Relaxed point defects in N19Hf13Ca6 (R-3)

Each is one defect in a periodic cell, named by the atoms that it adds and removes. Nearby atoms may have rearranged, and its site needn't be the most stable one. Unless it was free, the lattice is the bulk crystal's, which may come from another functional.

O in place of one N atom (Ca12Hf26N37O), relaxed in r2SCAN:
76
Lattice="-7.1151 -4.1079 5.3296 0 8.2158 5.3296 -7.1151 4.1079 -5.3296" pbc="T T T"
N -7.879 2.318 -2.544
N -5.177 4.341 -2.543
N -8.279 5.67 -2.544
Hf -9.739 2.156 -1.339
Hf -4.107 2.81 -1.339
Hf -7.112 4.11 -1.33
Hf -7.49 7.362 -1.339
N -8.652 0.588 -0.064
N -5.933 2.54 -0.134
N -9.061 3.874 -0.134
N -3.291 4.538 -0.064
N -6.341 5.915 -0.135
N -9.392 7.204 -0.064
O -14.226 0.003 0.002
N -3.117 1.344 0.014
N -11.504 2.034 0.014
N -6.714 8.952 0.014
Hf -7.487 -0.853 1.322
Ca -1.853 -0.215 1.328
Hf -10.475 0.44 1.314
Ca -13.487 1.719 1.328
Ca -7.844 2.403 1.347
Hf -2.252 3.032 1.314
Ca -5.269 4.329 1.348
Ca -8.223 5.597 1.347
Hf -2.626 6.265 1.323
Hf -11.222 6.916 1.323
Hf -8.608 8.857 1.313
Ca -5.995 10.827 1.328
Hf -4.853 1.088 1.355
Hf -10.858 3.665 1.355
Hf -5.624 7.577 1.356
N -9.386 -1.018 2.61
N -1.533 4.704 2.61
N -10.415 8.644 2.609
N -3.808 -0.424 2.723
N -6.711 0.716 2.68
N -9.85 2.065 2.652
N -3.972 2.761 2.652
N -12.69 3.516 2.723
N -7.113 4.109 2.665
N -10.252 5.459 2.68
N -4.374 6.154 2.68
N -7.514 7.503 2.652
N -4.837 9.238 2.723
Ca -8.228 -2.607 4.004
Hf -5.615 -0.637 4.018
Hf -8.6 0.643 3.977
Hf -3.003 1.303 4.009
Hf -11.597 1.954 4.01
Ca -6 2.623 3.984
Ca -8.956 3.891 3.985
Hf -3.365 4.555 3.977
Hf -11.971 5.188 4.019
Ca -6.38 5.816 3.984
Ca -0.736 6.502 4.004
Hf -9.37 7.132 3.977
Hf -3.749 7.779 4.019
Ca -12.37 8.435 4.004
Hf -6.736 9.072 4.009
N -7.51 -0.732 5.318
N -2.719 6.186 5.318
N -11.107 6.876 5.318
N -4.831 1.016 5.396
N -10.932 3.682 5.396
N -5.572 7.632 5.396
N -7.883 2.304 5.466
N -5.163 4.345 5.466
N -8.29 5.68 5.466
Hf -6.734 0.857 6.671
Hf -7.112 4.11 6.662
Hf -10.118 5.408 6.671
Hf -4.484 6.064 6.671
N -5.944 2.549 7.876
N -9.047 3.879 7.876
N -6.345 5.901 7.876
